Relaxed crystal structures

CaPb2O2Br2 (C2/m), relaxed in rev-vdW-DF2:
{"group": "C2/m", "cell": {"a": 12.89, "b": 3.929, "c": 8.044, "beta": 123.39}, "sites": [["Ca", "2a", 0, 0, 0], ["Pb", "4i", 0.1886, 0, 0.7747], ["O", "4i", 0.1942, 0, 0.0664], ["Br", "4i", 0.4302, 0, 0.6895]]}

K4OBr2 (I4/mmm), relaxed in rev-vdW-DF2:
{"group": "I4/mmm", "cell": {"a": 5.121, "c": 16.465}, "sites": [["O", "2a", 0, 0, 0], ["K", "4c", 0, 0.5, 0], ["K", "4e", 0, 0, 0.1553], ["Br", "4e", 0, 0, 0.3559]]}

YOBr (P4/nmm), relaxed in rev-vdW-DF2:
{"group": "P4/nmm", "origin": 1, "cell": {"a": 3.835, "c": 8.365}, "sites": [["O", "2a", 0, 0, 0], ["Y", "2c", 0, 0.5, 0.1346], ["Br", "2c", 0, 0.5, 0.6684]]}

TlBaOBr (Pmmn), relaxed in rev-vdW-DF2:
{"group": "Pmmn", "origin": 2, "cell": {"a": 4.072, "b": 4.282, "c": 13.021}, "sites": [["Tl", "2a", 0.25, 0.25, 0.085], ["Ba", "2a", 0.25, 0.25, 0.694], ["O", "2b", 0.25, 0.75, 0.1871], ["Br", "2a", 0.25, 0.25, 0.4115]]}

TlBaOBr (P21/m), relaxed in rev-vdW-DF2:
{"group": "P2_1/m", "cell": {"a": 4.005, "b": 5.018, "c": 10.701, "beta": 100.73}, "sites": [["Tl", "2e", 0.2152, 0.25, 0.4356], ["Ba", "2e", 0.1586, 0.25, 0.7854], ["O", "2e", 0.5825, 0.25, 0.6321], ["Br", "2e", 0.3043, 0.25, 0.1101]]}

Na2Tl2OBr2 (I4/mmm), relaxed in rev-vdW-DF2:
{"group": "I4/mmm", "cell": {"a": 4.74, "c": 16.676}, "sites": [["O", "2a", 0, 0, 0], ["Na", "4c", 0, 0.5, 0], ["Tl", "4e", 0, 0, 0.147], ["Br", "4e", 0, 0, 0.3809]]}

K2Tl2OBr2 (I4/mmm), relaxed in rev-vdW-DF2:
{"group": "I4/mmm", "cell": {"a": 5.251, "c": 16.576}, "sites": [["O", "2a", 0, 0, 0], ["K", "4c", 0, 0.5, 0], ["Tl", "4e", 0, 0, 0.1448], ["Br", "4e", 0, 0, 0.3736]]}

Li2Tl2OBr2 (I4/mmm), relaxed in rev-vdW-DF2:
{"group": "I4/mmm", "cell": {"a": 4.389, "c": 16.641}, "sites": [["O", "2a", 0, 0, 0], ["Li", "4c", 0, 0.5, 0], ["Tl", "4e", 0, 0, 0.152], ["Br", "4e", 0, 0, 0.3906]]}

LiSnOBr (P21/m), relaxed in rev-vdW-DF2:
{"group": "P2_1/m", "cell": {"a": 7.476, "b": 3.788, "c": 6.209, "beta": 107.5}, "sites": [["Sn", "2e", 0.9523, 0.25, 0.7559], ["O", "2e", 0.1324, 0.25, 0.1013], ["Li", "2e", 0.392, 0.25, 0.1296], ["Br", "2e", 0.3959, 0.25, 0.7127]]}

NaTl3OBr2 (Imm2), relaxed in rev-vdW-DF2:
{"group": "Imm2", "cell": {"a": 4.624, "b": 16.948, "c": 5.468}, "sites": [["O", "2a", 0, 0, 0.05], ["Na", "2b", 0, 0.5, 0.5497], ["Tl", "2a", 0, 0, 0.4928], ["Tl", "4d", 0, 0.1451, 0.9741], ["Br", "4d", 0, 0.3611, 0.9163]]}

RbNaTl2OBr2 (Imm2), relaxed in rev-vdW-DF2:
{"group": "Imm2", "cell": {"a": 4.632, "b": 16.98, "c": 5.799}, "sites": [["O", "2a", 0, 0, 0.05], ["Na", "2b", 0, 0.5, 0.6132], ["Rb", "2a", 0, 0, 0.5636], ["Tl", "4d", 0, 0.1432, 1.042], ["Br", "4d", 0, 0.364, 0.9442]]}

PbCuOBr (P21/m), relaxed in rev-vdW-DF2:
{"group": "P2_1/m", "cell": {"a": 7.159, "b": 3.815, "c": 6.818, "beta": 108.99}, "sites": [["Pb", "2e", 0.923, 0.25, 0.7593], ["O", "2e", 0.1536, 0.25, 0.0875], ["Cu", "2e", 0.429, 0.25, 0.0842], ["Br", "2e", 0.3789, 0.25, 0.695]]}

TlBaOBr (C2/m), relaxed in rev-vdW-DF2:
{"group": "C2/m", "cell": {"a": 15.281, "b": 4.244, "c": 7.721, "beta": 88.02}, "sites": [["Ba", "4i", 0.2762, 0, 0.7914], ["O", "4i", 0.3091, 0, 0.1134], ["Tl", "4i", 0.4463, 0, 0.2177], ["Br", "4i", 0.1235, 0, 0.4918]]}

TlBaOBr (P21/m), relaxed in rev-vdW-DF2:
{"group": "P2_1/m", "cell": {"a": 6.441, "b": 4.474, "c": 8.036, "beta": 106.46}, "sites": [["Tl", "2e", 0.0793, 0.25, 0.162], ["Ba", "2e", 0.4, 0.25, 0.7864], ["O", "2e", 0.4008, 0.25, 0.1061], ["Br", "2e", 0.7806, 0.25, 0.5602]]}

TlSrOBr (P21/m), relaxed in r2SCAN+rVV10:
{"group": "P2_1/m", "cell": {"a": 7.784, "b": 4.048, "c": 7.2, "beta": 96.75}, "sites": [["Tl", "2e", 0.1096, 0.25, 0.1725], ["Sr", "2e", 0.4681, 0.25, 0.7893], ["O", "2e", 0.3812, 0.25, 0.0987], ["Br", "2e", 0.7465, 0.25, 0.4926]]}

TlBaOBr (P21/m), relaxed in r2SCAN+rVV10:
{"group": "P2_1/m", "cell": {"a": 6.368, "b": 4.485, "c": 8.007, "beta": 106.94}, "sites": [["Tl", "2e", 0.0803, 0.25, 0.1578], ["Ba", "2e", 0.394, 0.25, 0.785], ["O", "2e", 0.4031, 0.25, 0.1087], ["Br", "2e", 0.783, 0.25, 0.5645]]}
